Relaxed structures: amorphous SiO2/HfO2 with an oxide layer of 75% Li and 25% Ti

Each slab has the added oxide between SiO2 below and HfO2 above. Learned potentials melted, quenched and relaxed it. DFT then relaxed only its middle, for up to 12 steps.

A slab (Hf24Li6O103Si24Ti2), relaxed in r2SCAN:
159
Lattice="10.5 0 0 0 10.5 0 0 0 28" pbc="T T F"
O 3.771 7.743 5.374
O 9.585 5.311 5.478
O 9.465 2.635 5.601
O 9.933 0.17 5.652
O 1.26 6.575 5.651
O 5.697 9.625 5.655
O 1.648 9.165 5.752
O 7.476 1.032 6.015
O 9.752 8.157 6.031
O 6.062 6.858 6.145
Si 2.315 7.725 6.07
Si 10.224 6.617 6.216
Si 5.131 8.196 6.161
Si 9.016 1.282 6.368
O 4.958 1.707 6.351
Si 9.757 3.975 6.406
Si 0.182 9.459 6.368
Si 6.038 0.501 6.477
O 5.662 4.224 6.72
O 0.708 3.971 7.123
Si 4.71 3.021 7.289
O 3.136 3.356 7.317
Si 5.891 5.716 7.319
O 8.655 4.036 7.594
O 2.402 7.455 7.68
O 4.741 8.423 7.732
O 9.818 6.382 7.787
O 0.458 9.829 7.944
O 6.136 0.165 8.037
O 9.345 1.273 7.989
Si 1.774 3.389 8.188
O 4.539 5.926 8.211
O 7.151 5.95 8.308
Si 8.667 5.42 8.428
Si 3.788 7.325 8.487
O 1.317 1.88 8.619
Si 0.189 0.711 8.778
O 5.104 2.772 8.834
O 4.021 0.436 9.444
O 2.005 4.294 9.489
Si 5.559 10.325 9.503
Si 4.593 1.854 10.045
O 8.919 5.496 10.023
O 3.519 7.8 10.002
O 10.441 0.03 10.218
O 5.765 8.939 10.288
O 6.028 1.127 10.549
O 3.524 2.613 10.94
Si 2.414 3.817 10.992
O 9.458 7.922 11.117
Si 4.401 8.499 11.224
Li 7.877 1.856 11.256
Si 9.25 6.296 11.39
Si 10.217 9.395 11.381
O 1.113 3.153 11.647
O 3.063 5.079 11.73
O 8.862 3.136 12.025
O 10.392 5.406 12.115
O 1.073 8.876 12.086
O 4.083 9.788 12.08
O 4.58 7.251 12.239
O 9.316 10.405 12.334
Si 10.274 3.731 12.436
O 8.002 6.27 12.516
O 5.577 4.989 12.59
Li 3.06 0.737 12.694
Si 4.14 5.774 12.712
Li 5.444 0.205 13.21
O 4.485 1.94 13.398
Si 6.887 5.419 13.418
Si 1.339 9.18 13.698
O 1.617 0.224 13.789
O 0.065 3.464 13.989
Si 9.202 10.3 13.965
O 3.555 5.695 14.219
O 7.78 9.563 14.185
O 10.217 9.004 14.292
Li 8.665 2.984 14.416
O 2.262 8.065 14.403
Li 1.21 1.931 14.516
O 7.22 4.309 14.518
O 6.602 6.676 14.522
Li 0.541 5.051 14.6
Hf 8.41 7.675 14.575
O 9.513 1.032 14.933
O 9.832 6.391 14.908
Ti 4.689 2.185 15.079
O 6.19 1.143 15.248
O 3.033 1.418 15.533
Hf 2.739 6.67 15.767
O 4.971 3.88 16.102
Hf 6.253 5.4 16.24
O 1.312 5.287 16.365
O 8.443 7.911 16.522
O 4.63 6.956 16.645
O 1.13 2.518 16.727
O 1.18 7.751 16.737
O 8.215 2.571 16.761
O 8.194 5.36 16.879
Hf 10.056 6.393 16.934
Hf 9.948 1.394 16.982
Ti 2.733 1.044 17.242
Hf 6.695 1.055 17.16
O 4.683 1.608 17.341
O 0.934 0.109 17.572
O 8.543 0.071 17.692
O 6.179 9.687 17.722
O 3.278 9.763 17.712
Hf 1.348 3.865 18.204
O 3.136 4.707 18.202
O 6.25 4.732 18.197
Hf 4.726 8.318 18.212
Hf 4.664 3.465 18.264
Hf 8.237 3.863 18.322
Hf 8.029 8.743 18.295
Hf 1.425 8.825 18.326
O 10.111 4.945 18.403
O 9.945 7.81 18.687
O 2.777 2.232 18.77
O 6.609 2.301 18.807
O 9.902 2.404 18.769
O 2.942 7.54 18.849
O 6.501 7.474 18.819
O 1.206 3.507 20.425
O 4.712 3.506 20.418
O 8.21 3.508 20.421
O 1.211 8.758 20.435
O 4.713 8.759 20.435
O 8.214 8.761 20.436
O 1.21 0.981 20.622
O 4.711 0.979 20.621
O 8.211 0.98 20.629
O 1.212 6.232 20.622
O 4.712 6.233 20.618
O 8.211 6.235 20.623
Hf 2.961 2.097 20.905
Hf 6.46 2.095 20.906
Hf 9.96 2.098 20.91
Hf 2.962 7.349 20.916
Hf 6.461 7.35 20.915
Hf 9.962 7.351 20.917
Hf 1.21 4.761 22.009
Hf 4.711 4.76 22.003
Hf 8.209 4.759 22.007
Hf 1.211 10.014 22.017
Hf 4.71 10.014 22.018
Hf 8.211 10.012 22.021
O 2.961 0.664 22.439
O 6.457 0.661 22.442
O 9.962 0.663 22.443
O 2.962 3.468 22.374
O 6.46 3.466 22.376
O 9.957 3.467 22.382
O 2.962 5.908 22.436
O 6.458 5.907 22.436
O 9.96 5.908 22.437
O 2.961 8.72 22.389
O 6.462 8.718 22.391
O 9.964 8.72 22.392

A slab (Hf24Li6O103Si24Ti2), relaxed in r2SCAN:
159
Lattice="10.5 0 0 0 10.5 0 0 0 28" pbc="T T F"
O 0.125 0.099 5.24
O 0.422 7.996 5.297
O 2.744 9.601 5.447
O 8.546 9.056 5.543
O 8.246 1.367 5.664
Si 1.164 9.407 5.705
O 7.656 3.997 5.848
O 8.871 6.288 5.807
Si 9.131 0.048 5.946
Si 9.46 7.758 6.027
O 4.395 0.877 6.396
O 6.388 6.367 6.384
O 4.925 8.612 6.461
Si 7.702 5.45 6.583
Si 3.871 9.848 6.631
Si 7.792 2.586 6.654
O 3.899 6.18 7.104
Si 5.206 7.167 7.144
O 3.931 3.467 7.208
O 6.352 2.299 7.307
O 1.158 9.436 7.317
Si 4.771 2.083 7.44
O 9.299 10.493 7.576
O 9.624 7.905 7.663
O 8.867 2.793 7.865
Si 3.706 4.853 8.04
Si 10.282 9.322 8.123
O 7.91 5.144 8.188
O 3.472 9.816 8.219
O 2.251 5.004 8.738
O 5.641 7.363 8.709
O 4.45 1.598 8.953
Si 8.786 3.986 8.976
O 10.253 4.606 9.173
O 4.839 4.912 9.204
Si 3.717 0.249 9.535
O 0.073 9.44 9.682
Si 1.141 4.93 9.911
Si 5.272 6.312 9.918
O 2.231 0.536 10.143
O 7.96 3.801 10.334
O 1.375 6.311 10.73
O 4.007 6.901 10.737
Si 1.203 9.914 10.732
O 4.654 10.08 10.735
O 6.508 6.063 10.881
Li 7.165 9.859 10.866
O 8.373 0.717 10.951
O 1.349 3.741 10.977
O 2.144 8.707 11.163
Li 7.414 2.323 11.445
Si 7.79 5.162 11.36
Si 2.563 7.176 11.407
O 9.097 5.967 11.513
O 0.362 10.435 12.01
Si 9.462 0.8 12.09
O 9.949 2.347 12.28
Si 0.834 3.197 12.415
Si 4.736 9.918 12.403
O 7.287 4.286 12.626
O 6.365 9.755 12.674
O 2.069 2.252 12.842
O 4.168 0.786 13.039
Li 9.901 6.508 13.011
O 2.598 6.863 12.997
O 6.696 1.67 13.245
O 3.97 8.799 13.219
O 8.828 0.195 13.482
O 0.562 4.359 13.499
Si 3.454 2.117 13.634
O 4.407 3.408 13.567
Si 7.209 0.232 13.771
Li 2.194 5.241 13.834
Hf 6.366 3.498 14.081
Li 0.078 9.736 14.106
O 9.781 8.132 14.16
Si 3.24 7.674 14.41
O 9.148 5.75 14.855
Li 3.788 10.38 15.038
O 6.236 5.213 15.086
O 3.176 1.759 15.179
O 0.341 2.196 15.244
Hf 9.764 3.875 15.195
O 4.753 7.559 15.158
O 2.385 8.903 15.224
O 7.934 2.838 15.255
O 2.595 6.312 15.264
O 6.927 10.322 15.298
Si 9.276 7.267 15.372
Ti 6.088 6.677 15.961
O 7.766 7.71 16.033
Hf 1.774 2.348 16.531
O 0.848 4.329 16.543
O 10.216 7.394 16.699
O 3.824 10.407 16.948
O 1.271 0.399 16.982
O 9.056 0.52 17.053
O 3.294 3.899 17.105
Hf 2.309 5.663 17.102
Ti 2.326 9.349 17.101
Hf 7.585 9.566 17.138
O 8.999 3.954 17.151
Hf 7.842 2.3 17.289
O 2.951 7.581 17.495
O 6.194 3.283 17.616
O 5.475 6.008 17.569
O 6.637 0.695 17.955
O 5.953 8.745 18
Hf 10.389 0.473 18.548
O 0.859 2.363 18.461
Hf 4.678 3.973 18.538
Hf 4.808 0.353 18.607
O 0.924 9.124 18.595
Hf 10.235 4.147 18.659
O 0.961 5.826 18.659
Hf 10.169 7.449 18.681
Hf 4.562 7.491 18.682
O 8.802 9.125 18.907
O 3.916 2.128 19.055
O 8.872 2.238 19.111
O 3.593 5.666 19.142
O 8.957 5.787 19.172
O 3.629 9.289 19.204
O 4.828 0.46 20.756
O 10.081 0.461 20.768
O 4.829 3.967 20.761
O 10.08 3.963 20.769
O 4.828 7.459 20.758
O 10.081 7.458 20.768
O 2.299 3.963 20.949
O 2.302 0.459 20.954
O 7.553 0.461 20.958
O 7.554 3.962 20.958
O 2.298 7.457 20.954
O 7.553 7.461 20.961
Hf 3.418 2.212 21.236
Hf 8.671 2.211 21.249
Hf 3.419 5.711 21.241
Hf 3.416 9.209 21.238
Hf 8.671 5.713 21.252
Hf 8.669 9.211 21.25
Hf 0.836 0.459 22.349
Hf 6.079 0.459 22.343
Hf 0.837 3.96 22.35
Hf 6.082 3.961 22.346
Hf 6.078 7.46 22.347
Hf 0.834 7.458 22.352
O 4.786 2.212 22.71
O 10.04 2.211 22.723
O 4.784 5.719 22.719
O 10.038 5.716 22.729
O 4.785 9.212 22.711
O 10.041 9.212 22.722
O 1.983 2.213 22.765
O 7.227 2.211 22.77
O 1.983 5.706 22.772
O 7.226 5.709 22.774
O 1.984 9.207 22.771
O 7.227 9.211 22.774

A slab (Hf24Li6O103Si24Ti2), relaxed in r2SCAN:
159
Lattice="10.5 0 0 0 10.5 0 0 0 28" pbc="T T F"
O 7.008 1.477 5.475
O 7.602 4.289 5.508
O 7.91 9.407 5.56
O 3.692 1.853 5.675
O 8.846 6.849 5.733
O 3.615 4.779 5.775
O 2.352 7.379 5.851
O 5.194 10.15 5.879
O 0.074 8.82 6.083
Si 6.789 10.482 6.119
Si 7.038 2.917 6.245
O 2.514 9.981 6.177
Si 9.007 8.393 6.286
Si 3.836 0.393 6.429
Si 3.943 3.288 6.429
Si 7.943 5.652 6.38
Si 2.973 6.073 6.598
Si 1.629 8.667 6.571
O 6.534 6.389 6.692
O 5.534 3.272 6.785
O 1.665 5.462 7.349
O 8.116 2.613 7.411
O 4.109 6.675 7.604
O 2.869 3.189 7.659
O 8.678 5.124 7.744
O 6.96 10.434 7.74
O 8.649 8.45 7.884
O 3.984 0.674 8.034
O 0.127 3.354 7.963
Si 5.672 6.67 8.024
Si 1.584 4.051 8.127
O 1.655 8.47 8.197
Si 9.042 3.619 8.258
O 6.181 8.06 8.719
Si 7.398 9.168 8.66
O 5.913 5.393 8.992
Si 3.623 0.231 9.53
Si 2.153 8.867 9.667
O 3.821 9.061 9.686
O 1.575 4.142 9.785
O 2.01 0.018 9.866
O 8.827 3.69 9.861
O 7.683 9.778 10.106
O 3.723 5.212 10.207
O 10.089 6.046 10.339
O 4.482 1.222 10.422
Si 5.286 5.076 10.442
O 1.641 7.809 10.762
Si 9.298 4.757 10.999
Li 5.011 8.318 11
O 9.836 8.643 11.001
O 5.622 3.601 11.056
Si 2.545 4.469 11.051
Si 0.154 7.257 11.275
O 5.632 6.366 11.398
Si 8.429 9.26 11.448
Si 4.612 2.392 11.539
O 3.158 3.081 11.699
O 7.967 5.404 11.723
O 7.488 8.064 12
O 10.093 4.084 12.204
O 2.188 5.449 12.265
Si 7.001 6.553 12.283
O 4.605 9.434 12.381
O 8.597 10.451 12.512
O 5.175 1.595 12.84
O 10.438 6.798 12.8
Li 2.559 9.768 13.153
Si 5.191 0.028 13.352
O 1.414 0.699 13.768
O 6.611 6.449 13.816
Ti 2.333 6.598 13.839
Hf 10.115 4.948 14.013
O 1.833 8.287 13.97
Si 8.182 0.025 14.102
O 6.595 10.119 14.054
Li 10.327 8.055 14.291
Li 5.458 7.898 14.466
O 4.154 10.396 14.639
O 0.243 3.116 14.785
O 3.903 6.686 14.785
O 8.358 1.406 14.886
O 8.302 4.129 14.907
O 1.226 5.718 14.942
O 9.063 9.422 14.905
Ti 1.331 1.674 15.102
O 9.114 6.493 15.15
O 3.255 2.378 15.382
Hf 7.133 5.63 15.611
Li 2.086 8.876 15.742
Si 3.763 0.87 15.841
Hf 9.083 2.753 16.194
O 5.417 4.711 16.258
O 2.358 0.325 16.44
O 6.063 7.528 16.354
O 10.469 1.123 16.613
O 0.409 8.281 16.746
O 5.002 1.292 16.785
Hf 4.241 6.531 16.808
Hf 9.352 9.713 16.916
O 10.374 4.474 16.99
Hf 9.735 6.468 17.043
Hf 4.185 3.357 17.122
O 2.993 7.955 17.219
O 3.008 5.019 17.428
O 7.954 5.555 17.421
O 7.494 10.207 17.412
O 7.777 2.486 17.667
O 8.544 7.993 17.715
O 2.455 2.67 18.002
Hf 6.573 8.211 18.224
Hf 6.393 1.141 18.32
Hf 1.294 1.052 18.368
Hf 1.267 4.365 18.397
Hf 1.581 8.348 18.516
O 5.258 2.884 18.735
O 0.558 6.37 18.732
O 5.265 6.674 18.658
O 10.383 9.919 18.715
Li 7.497 4.295 18.769
O 5.47 9.822 18.797
O 0.106 2.76 18.857
O 2.366 10.033 18.937
O 3.529 1.133 20.388
O 8.779 1.116 20.387
O 3.53 4.627 20.381
O 8.779 4.617 20.382
O 3.529 8.135 20.385
O 8.779 8.119 20.386
O 0.808 1.126 20.584
O 6.058 1.124 20.581
O 0.808 4.624 20.583
O 6.058 4.624 20.577
O 0.806 8.129 20.585
O 6.058 8.127 20.579
Hf 4.943 2.874 20.866
Hf 10.194 2.873 20.869
Hf 4.946 6.376 20.863
Hf 10.196 6.373 20.868
Hf 4.942 9.876 20.87
Hf 10.192 9.876 20.872
Hf 2.279 1.129 21.975
Hf 7.528 1.119 21.972
Hf 2.284 4.626 21.97
Hf 7.531 4.619 21.967
Hf 2.281 8.129 21.972
Hf 7.529 8.119 21.97
O 3.577 2.882 22.343
O 8.823 2.868 22.34
O 3.579 6.379 22.336
O 8.828 6.363 22.34
O 3.574 9.88 22.345
O 8.823 9.864 22.346
O 1.133 2.878 22.399
O 6.382 2.872 22.394
O 1.139 6.378 22.394
O 6.386 6.372 22.391
O 1.131 9.881 22.401
O 6.381 9.872 22.398

A slab (Hf24Li6O103Si24Ti2), relaxed in r2SCAN:
159
Lattice="10.5 0 0 0 10.5 0 0 0 28" pbc="T T F"
O 0.666 5.363 5.305
O 9.705 2.914 5.387
O 4.953 0.424 5.745
O 2.442 7.147 5.674
O 10.183 0.298 5.814
O 7.594 1.298 5.825
O 0.193 8.203 5.911
O 2.316 9.972 5.912
Si 10.303 4.247 6.12
Si 0.956 6.766 6.128
Si 9.18 1.547 6.163
O 4.221 5.457 6.153
O 5.508 2.968 6.281
Si 6.073 1.426 6.427
O 6.653 5.391 6.418
O 4.506 8.368 6.373
Si 0.749 9.684 6.377
Si 3.874 9.891 6.448
O 9.153 5.271 6.579
Si 3.725 6.947 6.61
Si 5.353 4.503 6.798
O 0.578 3.699 7.442
Si 7.882 5.614 7.424
O 0.909 6.389 7.727
O 9.308 1.839 7.762
O 6.154 0.969 7.993
O 0.769 9.697 8.01
O 3.804 10.355 8.012
O 7.91 7.113 8.074
O 3.369 6.848 8.207
O 7.859 9.686 8.166
O 5.13 4.514 8.419
Si 10.492 2.656 8.537
O 7.689 4.542 8.645
Li 8.007 0.775 8.834
O 1.204 1.643 8.915
Si 2.011 6.292 8.913
Si 7.512 8.38 8.908
Si 4.909 0.551 8.962
Si 0.798 0.11 9.345
O 5.941 7.951 9.333
Si 6.351 4.466 9.558
O 4.142 1.778 9.694
O 2.239 4.944 9.78
O 9.966 3.248 9.921
O 1.588 7.402 10.027
O 9.815 0.234 10.148
O 5.492 10.227 10.203
O 6.248 3.046 10.345
O 8.349 8.251 10.325
O 1.917 10.025 10.322
Si 5.323 8.669 10.624
O 6.577 5.502 10.792
Si 4.84 2.497 10.964
Si 2.172 8.558 11.009
O 3.819 8.369 11.09
Si 2.561 4.585 11.343
O 3.927 3.736 11.448
Si 10.33 3.238 11.51
Si 9.204 0.508 11.663
O 7.672 1.062 11.816
O 1.353 3.636 11.853
Si 7.987 8.377 11.868
O 6.327 8.459 11.92
O 9.339 4.369 12.054
O 5.14 1.497 12.194
O 10.133 1.751 12.169
Ti 7.819 5.373 12.196
O 2.696 5.878 12.314
O 1.452 8.582 12.416
O 9.038 9.555 12.436
O 8.476 7.076 12.69
Si 6.488 1.036 12.999
Li 10.397 7.768 13.011
O 7.24 4.546 13.569
Si 2.479 6.549 13.79
O 6.538 10.123 13.798
Li 2.183 9.586 13.921
O 3.274 7.904 14.118
O 6.619 2.089 14.196
O 0.86 6.6 14.194
O 5.83 6.97 14.441
Hf 5.051 8.861 14.426
O 3.876 0.115 14.473
Hf 8.034 3.198 14.944
O 2.836 5.382 14.917
O 9.166 1.429 14.959
O 9.997 3.88 15.149
Li 8.16 10.258 15.276
O 1.481 0.694 15.591
Hf 3.274 1.502 15.678
Hf 0.74 5.277 15.688
Ti 6.542 6.484 15.972
O 7.838 7.774 16.005
O 7.444 4.803 16.096
Hf 0.126 1.996 16.182
O 1.845 3.318 16.152
O 4.659 3.072 16.285
O 5.234 8.924 16.346
Hf 3.565 4.734 16.772
O 4.989 6.021 17.024
O 9.899 6.141 17.038
O 8.486 2.682 17.085
O 8.491 10.047 17.259
O 1.962 5.902 17.377
O 3.845 0.909 17.488
Hf 8.325 4.666 17.944
Hf 8.395 8.118 17.869
O 10.464 1.218 18.043
Hf 4.996 9.727 18.101
Hf 5.102 2.49 18.215
O 7.36 6.342 18.183
O 6.355 0.904 18.341
Hf 8.467 1.129 18.369
Li 1.63 0.041 18.568
O 3.558 3.773 18.641
O 6.701 3.657 18.748
Hf 0.644 6.304 18.712
O 10.289 8.211 18.703
O 10.2 4.461 18.826
Li 5.552 6.413 18.833
O 6.677 8.786 18.792
O 3.289 9.078 18.792
O 1.491 2.232 20.374
O 4.994 2.229 20.369
O 8.493 2.233 20.369
O 1.5 7.482 20.356
O 4.994 7.481 20.367
O 8.493 7.483 20.36
O 1.499 4.757 20.558
O 4.997 4.757 20.559
O 8.497 4.761 20.557
O 1.498 10.012 20.553
O 4.998 10.008 20.566
O 8.495 10.011 20.56
Hf 6.747 3.643 20.848
Hf 3.246 8.894 20.845
Hf 10.247 8.898 20.839
Hf 3.248 3.642 20.853
Hf 10.246 3.645 20.854
Hf 6.747 8.895 20.85
Hf 1.5 6.234 21.942
Hf 4.998 6.228 21.95
Hf 8.498 6.233 21.945
Hf 1.496 0.977 21.954
Hf 4.997 0.98 21.955
Hf 8.497 0.982 21.953
O 3.246 2.274 22.329
O 6.744 2.274 22.324
O 10.24 2.278 22.331
O 3.241 7.526 22.32
O 6.75 7.523 22.322
O 10.248 7.528 22.31
O 3.249 5.083 22.375
O 6.748 5.082 22.373
O 10.249 5.088 22.372
O 3.243 10.331 22.373
O 6.749 10.332 22.381
O 10.249 10.334 22.37

A slab (Hf24Li6O103Si24Ti2), relaxed in r2SCAN:
159
Lattice="10.5 0 0 0 10.5 0 0 0 28" pbc="T T F"
O 6.724 8.22 5.138
O 9.567 7.525 5.16
O 1.742 6.793 5.616
O 4.538 7.1 5.659
Si 8.147 7.855 5.928
Si 0.199 6.823 6.138
Si 5.357 8.448 6.077
O 7.968 3.675 6.308
O 10.166 5.298 6.388
Si 3.17 6.574 6.388
O 4.016 9.436 6.419
O 6.979 1.038 6.601
O 5.403 3.307 6.588
O 3.407 5.007 6.639
O 8.493 9.266 6.71
O 7.877 6.436 6.772
Si 6.842 2.643 6.936
Si 8.683 5.002 6.994
O 6.141 8.973 7.434
Si 7.304 10.127 7.421
O 0.11 7.643 7.54
Si 4.506 4.257 7.555
O 3.148 7.397 7.793
Si 3.329 9.028 7.867
O 1.824 9.548 8.117
O 6.963 2.756 8.546
O 5.345 5.358 8.468
O 3.683 3.305 8.566
O 8.854 4.557 8.567
Si 0.592 8.653 8.704
O 7.638 0.006 8.948
O 9.391 1.949 9.194
O 4.172 9.455 9.183
O 10.077 9.801 9.187
Si 9.009 0.317 9.737
Si 8.019 2.693 9.766
Si 5.65 5.829 9.981
Si 8.728 5.206 10.074
O 1.14 7.982 10.06
Si 3.508 3.627 10.199
O 1.94 4.12 10.221
O 7.294 5.937 10.2
O 5.346 7.379 10.235
O 10.171 5.739 10.537
Li 5.18 1.3 10.621
Si 4.684 8.784 10.553
O 4.59 4.84 10.72
O 8.477 3.823 10.828
O 7.12 1.926 10.931
O 3.844 2.41 11.145
O 5.729 9.918 11.125
Si 0.999 4.974 11.218
O 8.545 10.309 11.255
Si 1.947 7.747 11.442
O 3.395 8.486 11.47
O 2.023 6.157 11.643
Si 7.1 10.057 12.063
O 0.449 3.982 12.347
Si 7.341 2.331 12.578
O 1.214 8.318 12.75
O 7.102 8.675 12.836
O 6.242 3.425 12.947
Li 4.281 3.094 12.954
O 6.819 0.816 13.095
O 8.87 2.507 13.057
Li 9.906 9.035 13.304
O 9.093 7.289 13.539
Si 10.074 3.471 13.631
O 6.619 6.186 13.722
Si 7.53 7.503 13.896
O 2.085 10.267 13.956
Si 1.854 8.703 14.239
O 9.671 0.035 14.305
O 1.291 5.92 14.312
O 4.345 4.587 14.436
O 9.375 4.677 14.424
Ti 6.04 4.624 14.538
O 0.629 2.7 14.632
O 3.821 1.785 14.678
Li 3.06 5.979 14.696
Ti 10.228 6.333 14.763
O 3.198 8.12 14.935
Hf 1.971 1.287 15.13
O 0.577 8.308 15.172
O 6.867 2.959 15.314
O 7.315 8.046 15.385
Hf 5.585 1.347 15.547
Si 9.005 0.286 15.676
O 7.396 0.353 15.92
O 5.178 10.008 16.326
O 9.633 1.52 16.587
O 5.981 5.042 16.639
O 9.803 6.699 16.604
O 1.837 10.092 16.673
O 1.795 4.615 16.916
Hf 3.616 8.892 16.884
O 9.167 9.594 16.907
Li 3.556 3.53 16.983
O 2.178 2.075 17.054
O 9.023 4.212 17.131
Hf 6.903 8.904 17.092
Hf 0.363 8.377 17.245
O 5.314 2.224 17.266
Hf 0.328 3.263 17.282
Hf 7.15 3.404 17.279
O 2.269 7.497 17.466
O 5.133 7.771 17.593
O 7.503 7.186 18.186
Hf 9.074 5.91 18.387
Hf 5.688 6.018 18.392
Hf 1.899 0.642 18.497
Hf 9.038 0.668 18.526
Hf 1.927 5.82 18.472
O 7.662 2.039 18.6
Li 5.958 1.095 18.825
O 0.26 1.931 18.809
O 3.852 5.066 18.801
O 0.186 7.117 18.841
O 3.533 9.939 18.754
O 0.291 4.57 18.947
O 7.229 4.724 18.945
O 0.348 9.836 18.88
O 7.363 9.915 18.853
O 2.047 0.587 20.59
O 5.558 0.588 20.588
O 9.052 0.594 20.588
O 2.055 5.836 20.583
O 5.55 5.839 20.585
O 9.051 5.841 20.582
O 2.053 3.307 20.779
O 5.551 3.309 20.775
O 9.052 3.314 20.783
O 2.05 8.559 20.78
O 5.551 8.561 20.784
O 9.05 8.564 20.779
Hf 0.303 4.426 21.066
Hf 3.802 4.425 21.066
Hf 7.3 4.428 21.065
Hf 0.3 9.679 21.072
Hf 3.8 9.673 21.071
Hf 7.301 9.679 21.073
Hf 2.051 1.84 22.173
Hf 5.552 1.842 22.17
Hf 9.051 1.841 22.174
Hf 2.05 7.087 22.169
Hf 5.55 7.088 22.172
Hf 9.05 7.091 22.167
O 0.298 0.546 22.549
O 3.803 0.545 22.54
O 7.305 0.547 22.548
O 0.303 5.795 22.537
O 3.801 5.792 22.541
O 7.3 5.796 22.54
O 0.302 2.989 22.597
O 3.802 2.987 22.596
O 7.299 2.99 22.594
O 0.299 8.236 22.596
O 3.798 8.235 22.599
O 7.301 8.237 22.597

A slab (Hf24Li6O103Si24Ti2), relaxed in r2SCAN:
159
Lattice="10.5 0 0 0 10.5 0 0 0 28" pbc="T T F"
O 8.241 4.316 5.357
O 5.349 4.508 5.489
O 0.232 5.026 5.476
O 10.277 2.437 5.878
O 2.716 5.594 5.89
O 0.695 7.567 5.947
Si 9.689 3.949 6.062
O 0.072 10.287 6.125
Si 6.854 4.629 6.172
O 8.18 1.117 6.319
Si 1.188 6.043 6.294
O 2.595 9.152 6.306
Si 3.985 4.705 6.415
O 5.634 1.477 6.538
Si 0.996 9.025 6.613
Si 9.772 1.103 6.677
O 3.477 3.138 6.654
O 6.851 6.189 6.681
O 5.046 8.304 7.118
Si 7.044 1.832 7.234
O 6.988 3.467 7.323
Si 4.295 1.884 7.351
Si 3.743 9.258 7.455
Si 5.669 6.847 7.621
O 3.729 0.395 7.668
O 9.613 4.097 7.69
O 4.532 5.652 7.666
O 0.929 5.877 7.905
O 0.747 9.041 8.224
O 9.845 1.242 8.328
O 7.288 1.22 8.73
O 4.702 2.615 8.735
Si 10.188 5.199 8.728
O 3.22 8.6 8.848
O 8.946 6.193 9.013
Li 2.368 6.859 9.032
O 6.398 7.083 9.046
Si 8.703 1.315 9.514
Si 1.877 9.507 9.497
O 2.418 0.602 9.667
Si 3.445 1.952 9.891
Si 7.743 6.749 9.907
O 2.451 3.195 10.007
O 0.365 4.691 10.064
O 2.839 5.84 10.38
O 8.661 0.072 10.543
O 8.814 2.556 10.547
O 8.317 8.134 10.484
Si 1.908 4.592 10.662
O 6.01 9.439 10.694
O 1.457 8.807 10.818
Si 7.625 9.461 11.026
O 7.549 5.772 11.191
O 4.255 1.647 11.251
Li 3.513 6.998 11.666
Si 9.123 2.599 12.163
O 1.699 4.467 12.233
Li 0.253 8.504 12.165
O 0.228 2.194 12.346
Si 5.635 9.054 12.281
Si 8.54 5.701 12.509
O 9.1 4.165 12.6
O 9.77 6.754 12.608
O 2.291 0.681 12.748
Si 3.872 1.014 12.701
O 5.25 7.564 12.66
O 7.283 9.407 12.663
O 4.637 10.121 12.915
Si 0.757 0.87 13.236
O 10.202 10.193 13.242
O 8.323 1.746 13.252
Li 5.844 5.755 13.414
O 4.4 2.044 13.819
Hf 1.153 3.735 13.91
O 7.703 6.074 13.85
Li 6.869 7.737 14.45
O 2.95 4.093 14.499
Ti 8.386 10.472 14.453
O 0.934 1.707 14.646
O 5.532 4.4 14.745
Hf 9.678 7.044 14.688
Si 4.314 3.346 14.787
O 0.772 8.113 14.828
O 0.23 5.122 14.864
O 8.433 8.659 14.967
O 6.774 0.549 15.095
Li 8.172 2.663 15.131
O 9.188 0.687 15.894
O 2.75 9.719 16.163
O 4.383 2.766 16.351
Ti 1.419 8.566 16.5
O 6.94 3.086 16.642
O 1.666 3.205 16.635
O 9.65 3.159 16.597
O 4.155 6.096 16.568
O 9.339 6.304 16.552
Hf 0.511 1.491 16.718
O 6.544 6.985 16.725
Hf 6.02 1.267 16.806
Hf 5.773 4.968 16.834
O 1.501 6.633 16.881
O 5.34 9.704 16.888
Hf 0.512 4.889 17.013
O 0.283 9.902 17.078
Si 5.987 8.342 17.486
O 2.185 1.168 18.026
Hf 3.448 10.045 18.035
O 7.498 1.072 18.095
Hf 3.163 3.012 18.114
Hf 8.388 3.11 18.144
Hf 9.014 10.044 18.122
O 7.323 4.946 18.237
Hf 3.1 6.465 18.156
Hf 8.389 6.701 18.201
O 7.423 8.671 18.174
O 2.325 8.412 18.32
O 4.698 1.288 18.508
O 4.682 4.538 18.531
O 2.067 4.729 18.49
O 9.949 1.38 18.574
O 9.81 4.778 18.643
O 4.836 8.016 18.592
O 9.802 8.177 18.663
O 3.526 2.994 20.253
O 8.775 2.988 20.254
O 3.525 6.489 20.253
O 8.774 6.491 20.253
O 3.524 9.988 20.252
O 8.774 9.99 20.254
O 0.805 2.989 20.449
O 6.053 6.491 20.449
O 0.801 9.988 20.45
O 6.054 2.989 20.451
O 0.803 6.485 20.45
O 6.054 9.99 20.45
Hf 4.942 1.239 20.734
Hf 10.19 1.239 20.736
Hf 4.94 4.74 20.736
Hf 10.19 4.737 20.737
Hf 4.94 8.24 20.735
Hf 10.189 8.236 20.736
Hf 2.278 2.988 21.84
Hf 7.527 2.989 21.84
Hf 2.277 6.486 21.84
Hf 7.526 6.489 21.839
Hf 2.276 9.987 21.837
Hf 7.528 9.989 21.841
O 3.574 1.24 22.205
O 8.824 1.242 22.211
O 3.573 4.742 22.212
O 8.821 4.74 22.208
O 3.575 8.239 22.21
O 8.825 8.239 22.212
O 1.133 1.239 22.263
O 6.382 1.238 22.265
O 1.131 4.737 22.266
O 6.38 4.74 22.264
O 1.133 8.237 22.26
O 6.383 8.241 22.263
